Relaxed structures: Pnma ThS2(100) on Fm-3m MgO(100)

2 cells of ThS2(100) on 9 of MgO(100), with [001] along [011]; the film is strained by +3.6% and +2.9% in the plane and −2.8% along its normal. The learned potential PET-MAD placed the film on the substrate, for up to three pairs of terminations. DFT then relaxed up to 6 Å on each side of the interface, with the rest of the substrate held and the rest of the film rigid, and the same atoms of each slab alone.

The interface (81 Mg, 81 O, 56 S and 28 Th atoms), relaxed in r2SCAN+rVV10:
246
Lattice="8.8772 0 0 0 8.8772 0 0 0 57.6" pbc="T T F"
Mg 2.956 0 6.971
Mg 5.915 0 6.971
Mg 8.875 0 6.971
O 1.477 1.479 6.955
O 4.436 1.479 6.955
O 7.396 1.479 6.955
Mg 2.956 2.959 6.971
Mg 5.915 2.959 6.971
Mg 8.875 2.959 6.971
O 1.477 4.438 6.955
O 4.436 4.438 6.955
O 7.396 4.438 6.955
Mg 2.956 5.918 6.971
Mg 5.915 5.918 6.971
Mg 8.875 5.918 6.971
O 1.477 7.397 6.955
O 4.436 7.397 6.955
O 7.396 7.397 6.955
O 2.956 -0.001 9.078
O 5.915 -0.001 9.078
O 8.874 -0.001 9.078
Mg 1.477 1.479 9.059
Mg 4.436 1.479 9.059
Mg 7.395 1.479 9.059
O 2.956 2.958 9.078
O 5.915 2.958 9.078
O 8.874 2.958 9.078
Mg 1.477 4.439 9.059
Mg 4.436 4.439 9.059
Mg 7.395 4.439 9.059
O 2.956 5.918 9.078
O 5.915 5.918 9.078
O 8.874 5.918 9.078
Mg 1.477 7.397 9.059
Mg 4.436 7.397 9.059
Mg 7.395 7.397 9.059
Mg 2.957 0 11.153
Mg 5.916 0 11.153
Mg 8.875 0 11.153
O 1.478 1.479 11.171
O 4.437 1.479 11.171
O 7.396 1.479 11.171
Mg 2.957 2.959 11.153
Mg 5.916 2.959 11.153
Mg 8.875 2.959 11.153
O 1.478 4.438 11.171
O 4.437 4.438 11.171
O 7.396 4.438 11.171
Mg 2.957 5.918 11.153
Mg 5.916 5.918 11.153
Mg 8.875 5.918 11.153
O 1.478 7.397 11.171
O 4.437 7.397 11.171
O 7.396 7.397 11.171
O 0 0 13.253
O 2.959 0 13.253
O 5.918 0 13.253
Mg 1.48 1.48 13.253
Mg 4.439 1.48 13.253
Mg 7.398 1.48 13.253
O 0 2.959 13.253
O 2.959 2.959 13.253
O 5.918 2.959 13.253
Mg 1.48 4.439 13.253
Mg 4.439 4.439 13.253
Mg 7.398 4.439 13.253
O 0 5.918 13.253
O 2.959 5.918 13.253
O 5.918 5.918 13.253
Mg 1.48 7.398 13.253
Mg 4.439 7.398 13.253
Mg 7.398 7.398 13.253
Mg 0 0 15.346
Mg 2.959 0 15.346
Mg 5.918 0 15.346
O 1.48 1.48 15.346
O 4.439 1.48 15.346
O 7.398 1.48 15.346
Mg 0 2.959 15.346
Mg 2.959 2.959 15.346
Mg 5.918 2.959 15.346
O 1.48 4.439 15.346
O 4.439 4.439 15.346
O 7.398 4.439 15.346
Mg 0 5.918 15.346
Mg 2.959 5.918 15.346
Mg 5.918 5.918 15.346
O 1.48 7.398 15.346
O 4.439 7.398 15.346
O 7.398 7.398 15.346
O 0 0 17.438
O 2.959 0 17.438
O 5.918 0 17.438
Mg 1.48 1.48 17.438
Mg 4.439 1.48 17.438
Mg 7.398 1.48 17.438
O 0 2.959 17.438
O 2.959 2.959 17.438
O 5.918 2.959 17.438
Mg 1.48 4.439 17.438
Mg 4.439 4.439 17.438
Mg 7.398 4.439 17.438
O 0 5.918 17.438
O 2.959 5.918 17.438
O 5.918 5.918 17.438
Mg 1.48 7.398 17.438
Mg 4.439 7.398 17.438
Mg 7.398 7.398 17.438
O 1.478 1.48 19.536
O 4.436 1.48 19.537
O 7.401 1.48 19.534
Mg 0.002 2.961 19.537
Mg 2.957 2.96 19.54
Mg 5.918 2.96 19.538
O 1.478 4.441 19.536
O 4.438 4.44 19.538
O 7.399 4.44 19.538
Mg 2.959 5.918 19.537
Mg 5.919 5.918 19.542
Mg 8.876 5.918 19.539
O 1.478 7.395 19.536
O 4.438 7.397 19.538
O 7.399 7.397 19.538
Mg 0.002 8.875 19.537
Mg 2.957 8.876 19.54
Mg 5.918 8.876 19.538
Mg 1.486 1.48 21.645
Mg 4.429 1.48 21.637
Mg 7.399 1.48 21.626
O 0.009 2.964 21.635
O 2.945 2.961 21.638
O 5.922 2.962 21.623
Mg 1.481 4.438 21.642
Mg 4.443 4.437 21.644
Mg 7.391 4.44 21.648
O 2.952 5.918 21.631
O 5.927 5.918 21.646
O 8.875 5.918 21.648
Mg 1.481 7.398 21.642
Mg 4.442 7.4 21.644
Mg 7.391 7.397 21.647
O 0.01 8.872 21.635
O 2.945 8.876 21.638
O 5.922 8.875 21.622
Mg 5.91 0.017 23.711
Mg 8.874 0.004 23.71
O 4.421 1.48 23.702
O 7.418 1.479 23.688
Mg 5.909 2.943 23.713
Mg 8.874 2.956 23.71
O 4.436 4.43 23.724
Mg 2.978 5.918 23.698
Mg 8.87 5.918 23.727
O 4.435 7.407 23.723
O 1.474 1.48 23.822
Mg 2.97 2.964 23.758
O 1.475 4.45 23.791
O 7.404 4.423 23.793
Mg 5.907 5.919 23.787
O 1.475 7.387 23.792
O 7.404 7.414 23.792
Mg 2.97 8.873 23.758
S 6.043 1.495 26.344
S 5.565 5.932 26.478
S 3.198 3.588 26.877
S 3.2 8.27 26.878
Th 6.142 3.687 27.877
Th 6.14 8.182 27.877
Th 2.282 5.928 27.989
Th 2.127 1.49 28.217
S 8.322 5.93 28.33
S 8.27 1.491 28.57
S 4.573 1.487 29.578
S 4.549 5.924 29.607
S 1.613 3.801 29.959
S 1.613 8.053 29.959
S 6.858 3.736 30.644
S 6.857 8.127 30.643
Th 8.562 5.931 31.311
Th 8.473 1.491 31.465
Th 4.067 3.725 31.52
Th 4.068 8.117 31.52
S 2.412 1.484 32.22
S 2.412 5.923 32.22
S 6.044 1.512 33.071
S 6.044 5.951 33.071
S 0.094 3.692 33.4
S 0.094 8.131 33.4
S 3.723 3.724 34.246
S 3.723 8.163 34.246
Th 2.062 1.527 35.023
Th 6.502 3.746 34.976
Th 2.062 5.966 35.023
Th 6.502 8.185 34.976
S 8.161 1.506 35.755
S 8.161 5.945 35.755
S 4.532 1.474 36.602
S 4.532 5.913 36.602
S 1.604 3.733 36.932
S 1.604 8.171 36.932
S 6.849 3.703 37.781
S 6.849 8.142 37.781
Th 4.07 3.679 38.512
Th 4.07 8.118 38.512
Th 8.507 1.458 38.557
Th 8.507 5.896 38.557
S 2.412 1.484 39.285
S 2.412 5.923 39.285
S 6.044 1.512 40.137
S 6.044 5.951 40.137
S 0.094 3.692 40.466
S 0.094 8.131 40.466
S 3.723 3.724 41.312
S 3.723 8.163 41.312
Th 6.502 3.746 42.042
Th 6.502 8.185 42.042
Th 2.062 1.527 42.089
Th 2.062 5.966 42.089
S 8.161 1.506 42.821
S 8.161 5.945 42.821
S 4.532 1.474 43.668
S 4.532 5.913 43.668
S 1.604 3.733 43.998
S 1.604 8.171 43.998
S 6.849 3.703 44.847
S 6.849 8.142 44.847
Th 8.527 1.483 45.516
Th 8.527 5.922 45.516
Th 4.071 3.709 45.657
Th 4.071 8.147 45.657
S 2.417 1.492 46.431
S 2.417 5.931 46.431
S 6.022 1.486 47.042
S 6.022 5.925 47.042
S 0.156 3.702 47.455
S 0.156 8.141 47.455
S 3.862 3.712 48.615
S 3.862 8.151 48.615
Th 6.65 3.715 48.857
Th 6.65 8.154 48.857
Th 1.653 1.517 49.234
Th 1.653 5.956 49.234
S 7.594 1.494 50.172
S 7.594 5.932 50.172
S 1.39 3.727 50.759
S 1.39 8.166 50.759

The strained slab of Pnma ThS2(100) alone (56 S and 28 Th atoms), relaxed in r2SCAN+rVV10:
84
Lattice="8.8772 0 0 0 8.8772 0 0 0 38.4" pbc="T T F"
S 5.968 1.5 6.927
S 5.966 5.939 6.928
S 3.199 3.709 7.598
S 3.198 8.149 7.598
Th 6.109 3.722 8.457
Th 6.109 8.161 8.457
Th 2.159 1.489 8.844
Th 2.16 5.927 8.842
S 8.287 1.49 9.148
S 8.287 5.928 9.147
S 4.56 1.483 10.232
S 4.56 5.922 10.232
S 1.587 3.706 10.671
S 1.587 8.143 10.671
S 6.84 3.71 11.281
S 6.84 8.149 11.281
Th 8.491 1.489 12.067
Th 8.492 5.928 12.066
Th 4.077 3.699 12.186
Th 4.077 8.137 12.186
S 2.414 1.481 12.887
S 2.414 5.92 12.887
S 6.046 1.509 13.738
S 6.046 5.948 13.738
S 0.096 3.69 14.067
S 0.096 8.128 14.067
S 3.725 3.721 14.913
S 3.725 8.16 14.913
Th 6.504 3.744 15.643
Th 6.504 8.182 15.643
Th 2.065 1.525 15.69
Th 2.065 5.963 15.69
S 8.163 1.503 16.422
S 8.163 5.942 16.422
S 4.535 1.471 17.269
S 4.535 5.91 17.269
S 1.607 3.73 17.599
S 1.607 8.168 17.599
S 6.851 3.701 18.448
S 6.851 8.139 18.448
Th 8.509 1.455 19.224
Th 4.072 3.677 19.179
Th 8.509 5.894 19.224
Th 4.072 8.115 19.179
S 2.414 1.481 19.953
S 2.414 5.92 19.953
S 6.046 1.509 20.804
S 6.046 5.948 20.804
S 0.096 3.69 21.133
S 0.096 8.128 21.133
S 3.725 3.721 21.979
S 3.725 8.16 21.979
Th 6.504 3.744 22.709
Th 6.504 8.182 22.709
Th 2.065 1.525 22.756
Th 2.065 5.963 22.756
S 8.163 1.503 23.488
S 8.163 5.942 23.488
S 4.535 1.471 24.334
S 4.535 5.91 24.334
S 1.607 3.73 24.665
S 1.607 8.168 24.665
S 6.851 3.701 25.514
S 6.851 8.139 25.514
Th 8.529 1.48 26.183
Th 8.529 5.919 26.183
Th 4.073 3.706 26.324
Th 4.073 8.145 26.324
S 2.419 1.489 27.098
S 2.419 5.928 27.098
S 6.024 1.484 27.709
S 6.024 5.922 27.709
S 0.158 3.7 28.122
S 0.158 8.138 28.122
S 3.864 3.71 29.282
S 3.864 8.148 29.282
Th 6.652 3.712 29.524
Th 6.652 8.151 29.524
Th 1.655 1.515 29.901
Th 1.655 5.953 29.901
S 7.596 1.491 30.839
S 7.596 5.93 30.839
S 1.392 3.724 31.426
S 1.392 8.163 31.426
